Relaxed structures: I4/mmm MoSi2(101) on R-3 ZnTiO3(0001)

5 cells of MoSi2(101) on 3 of ZnTiO3(0001), with [1-5-1] along [10-10]; the film is strained by +4.0% and −4.9% in the plane and +0.7% along its normal. The learned potential PET-MAD placed the film on the substrate, for up to three pairs of terminations. DFT then relaxed up to 6 Å on each side of the interface, with the rest of the substrate held and the rest of the film rigid, and the same atoms of each slab alone.

The interface (20 Mo, 72 O, 40 Si, 24 Ti and 24 Zn atoms), relaxed in r2SCAN+rVV10:
180
Lattice="0 8.7805 0 -7.6041 -4.3902 0 0 0 43.2" pbc="T T F"
Zn -5.073 -0.001 6.993
Zn -0.004 -0.001 6.993
Zn -2.538 4.39 6.993
O -6.638 -2.811 7.226
O -4.187 -1.629 7.226
O -6.926 0.046 7.225
O -1.856 0.046 7.225
O -4.103 1.579 7.226
O -6.721 2.761 7.226
O -1.652 2.761 7.226
O -4.391 4.436 7.225
O -1.569 5.969 7.226
Ti -2.537 -1.466 8.051
Ti -5.072 2.924 8.051
Ti -0.003 2.924 8.051
Ti -5.071 -2.928 8.537
Ti -2.537 1.462 8.537
Ti -0.002 5.852 8.537
O -6.029 -1.551 9.407
O -3.251 -0.058 9.406
O -5.932 1.6 9.404
O -0.863 1.6 9.404
O -3.495 2.839 9.407
O -5.785 4.333 9.406
O -0.716 4.333 9.406
O -3.397 5.991 9.404
O -0.96 7.23 9.407
Zn -5.07 -0.002 10.267
Zn -2.536 4.388 10.267
Zn -0.001 8.778 10.267
Zn -2.535 -1.464 10.985
Zn -5.07 2.926 10.985
Zn 0 2.926 10.985
O -6.752 -3.09 11.827
O -4.369 -1.389 11.827
O -6.622 0.088 11.827
O -1.553 0.088 11.827
O -4.217 1.301 11.827
O -6.904 3.002 11.827
O -1.835 3.002 11.827
O -4.087 4.478 11.827
O -1.682 5.691 11.827
Ti -5.069 -2.927 12.642
Ti -2.535 1.463 12.642
Ti 0 5.854 12.642
Ti -5.069 0 13.203
Ti 0 0 13.203
Ti -2.535 4.39 13.203
O -5.77 -1.538 14.019
O -3.387 0.163 14.019
O -6.052 1.375 14.019
O -0.982 1.375 14.019
O -3.235 2.852 14.019
O -5.922 4.553 14.019
O -0.852 4.553 14.019
O -3.517 5.766 14.019
O -0.7 7.242 14.019
Zn -2.535 -1.463 14.851
Zn -5.069 2.927 14.851
Zn 0 2.927 14.851
Zn -5.069 -2.927 15.602
Zn -2.535 1.463 15.602
Zn 0 5.854 15.602
O -6.904 -2.852 16.434
O -4.087 -1.376 16.434
O -6.752 -0.163 16.434
O -1.682 -0.163 16.434
O -4.369 1.538 16.434
O -6.622 3.015 16.434
O -1.553 3.015 16.434
O -4.217 4.227 16.434
O -1.835 5.929 16.434
Ti -5.069 0 17.25
Ti 0 0 17.25
Ti -2.535 4.39 17.25
Ti -2.535 -1.463 17.811
Ti -5.069 2.927 17.811
Ti 0 2.927 17.811
O -5.922 -1.301 18.626
O -3.517 -0.088 18.626
O -5.77 1.389 18.626
O -0.7 1.388 18.626
O -3.387 3.09 18.626
O -6.052 4.302 18.626
O -0.982 4.302 18.626
O -3.235 5.779 18.626
O -0.852 7.48 18.626
Zn -5.076 -2.919 19.426
Zn -7.598 1.447 19.401
Zn -2.519 1.465 19.439
Zn -5.02 0.008 20.217
Zn -7.571 4.382 20.236
Zn -2.54 4.376 20.224
O -6.87 0.084 20.942
O -1.508 5.955 20.936
O -6.562 -2.858 21.012
O -4.126 -1.587 21.007
O -1.847 0.085 21.061
O -4.066 1.556 21.147
O -6.619 2.826 21.091
O -1.682 2.771 21.066
O -4.327 4.408 21.161
Ti -7.521 -1.436 21.907
Ti -2.409 7.216 21.915
Ti -5 2.87 22.019
Ti -4.972 -2.822 22.303
Ti -7.492 1.445 22.308
Ti -2.37 1.443 22.35
O -5.92 -1.416 23.038
O -0.741 1.567 23.1
O -0.693 4.34 23.074
O -3.306 6.021 23.102
O -0.845 7.224 23.054
O -5.893 1.579 23.232
O -3.478 2.733 23.501
O -2.992 -0.001 23.607
O -5.617 4.602 23.616
Zn -0.075 -0.033 24.06
Zn -2.342 4.574 24.075
Zn -5.138 0.011 24.186
Si -2.541 -0.086 25.336
Si -3.67 2.567 25.25
Si -5.47 4.992 25.343
Si -7.197 -1.187 25.669
Si -1.04 5.978 25.728
Mo -4.814 -1.466 26.498
Mo -6.328 1.073 26.532
Mo -0.222 8.159 26.549
Mo -1.675 2.017 26.59
Mo -3.213 4.688 26.555
Si -5.431 3.342 27.298
Si -6.929 -2.824 27.431
Si -3.919 0.771 27.367
Si -2.467 6.97 27.398
Si -0.884 4.243 27.494
Si -3.051 3.005 28.441
Si -6.089 -0.518 28.451
Si -1.531 0.373 28.469
Si -4.574 5.627 28.451
Si -0.011 6.522 28.472
Mo -5.233 1.744 29.443
Mo -3.716 -0.887 29.455
Mo -0.659 2.622 29.49
Mo -6.748 4.374 29.461
Mo -2.197 5.262 29.47
Si -5.881 -2.147 30.442
Si -7.404 0.488 30.448
Si -2.848 1.369 30.436
Si -4.367 3.993 30.433
Si -1.329 7.514 30.441
Si -4.994 0.13 31.447
Si -0.432 1.008 31.447
Si -6.515 2.764 31.447
Si -1.952 3.642 31.447
Si -3.473 6.276 31.447
Mo -7.181 -1.133 32.421
Mo -2.619 -0.255 32.421
Mo -4.14 2.379 32.421
Mo -5.66 5.013 32.421
Mo -1.098 5.891 32.421
Si -4.814 -1.524 33.438
Si -6.335 1.11 33.438
Si -1.773 1.988 33.438
Si -3.293 4.623 33.438
Si -0.252 8.135 33.438
Si -6.966 -2.77 34.44
Si -3.925 0.742 34.44
Si -5.446 3.376 34.44
Si -0.883 4.254 34.44
Si -2.404 6.888 34.44
Mo -6.126 -0.528 35.325
Mo -1.564 0.35 35.325
Mo -3.085 2.984 35.325
Mo -4.606 5.618 35.325
Mo -0.043 6.497 35.325
Si -3.745 -0.914 36.287
Si -5.266 1.721 36.287
Si -0.703 2.599 36.287
Si -6.787 4.355 36.287
Si -2.224 5.233 36.287

The strained slab of I4/mmm MoSi2(101) alone (20 Mo and 40 Si atoms), relaxed in r2SCAN+rVV10:
60
Lattice="0 8.7805 0 -7.6041 -4.3902 0 0 0 24" pbc="T T F"
Si -7.051 -1.149 6.616
Si -2.488 -0.271 6.616
Si -4.009 2.363 6.616
Si -5.53 4.997 6.616
Si -0.967 5.875 6.616
Mo -4.715 -1.535 7.584
Mo -6.236 1.099 7.584
Mo -1.674 1.977 7.583
Mo -3.194 4.612 7.584
Mo -0.153 8.124 7.584
Si -6.918 -2.808 8.463
Si -3.876 0.704 8.463
Si -5.397 3.338 8.463
Si -0.834 4.216 8.463
Si -2.355 6.85 8.463
Si -6.017 -0.537 9.49
Si -1.454 0.341 9.49
Si -7.538 2.097 9.49
Si -2.975 2.975 9.49
Si -4.496 5.609 9.49
Mo -3.628 -0.911 10.515
Mo -5.148 1.724 10.515
Mo -0.586 2.602 10.515
Mo -6.669 4.358 10.515
Mo -2.107 5.236 10.515
Si -5.802 -2.168 11.489
Si -7.323 0.466 11.489
Si -2.76 1.344 11.489
Si -4.281 3.978 11.489
Si -1.24 7.491 11.489
Si -4.911 0.108 12.497
Si -0.349 0.986 12.497
Si -6.432 2.742 12.497
Si -1.87 3.62 12.497
Si -3.39 6.254 12.497
Mo -7.098 -1.156 13.471
Mo -2.536 -0.278 13.471
Mo -4.057 2.356 13.471
Mo -5.577 4.991 13.471
Mo -1.015 5.869 13.471
Si -4.731 -1.546 14.487
Si -6.252 1.088 14.487
Si -1.69 1.966 14.487
Si -3.21 4.6 14.487
Si -0.169 8.112 14.487
Si -6.883 -2.792 15.489
Si -3.842 0.72 15.489
Si -5.363 3.354 15.489
Si -0.8 4.232 15.489
Si -2.321 6.866 15.489
Mo -6.043 -0.55 16.374
Mo -1.481 0.328 16.374
Mo -7.564 2.084 16.374
Mo -3.002 2.962 16.374
Mo -4.522 5.596 16.374
Si -3.662 -0.936 17.337
Si -5.183 1.698 17.337
Si -0.62 2.576 17.337
Si -6.704 4.332 17.337
Si -2.141 5.211 17.337
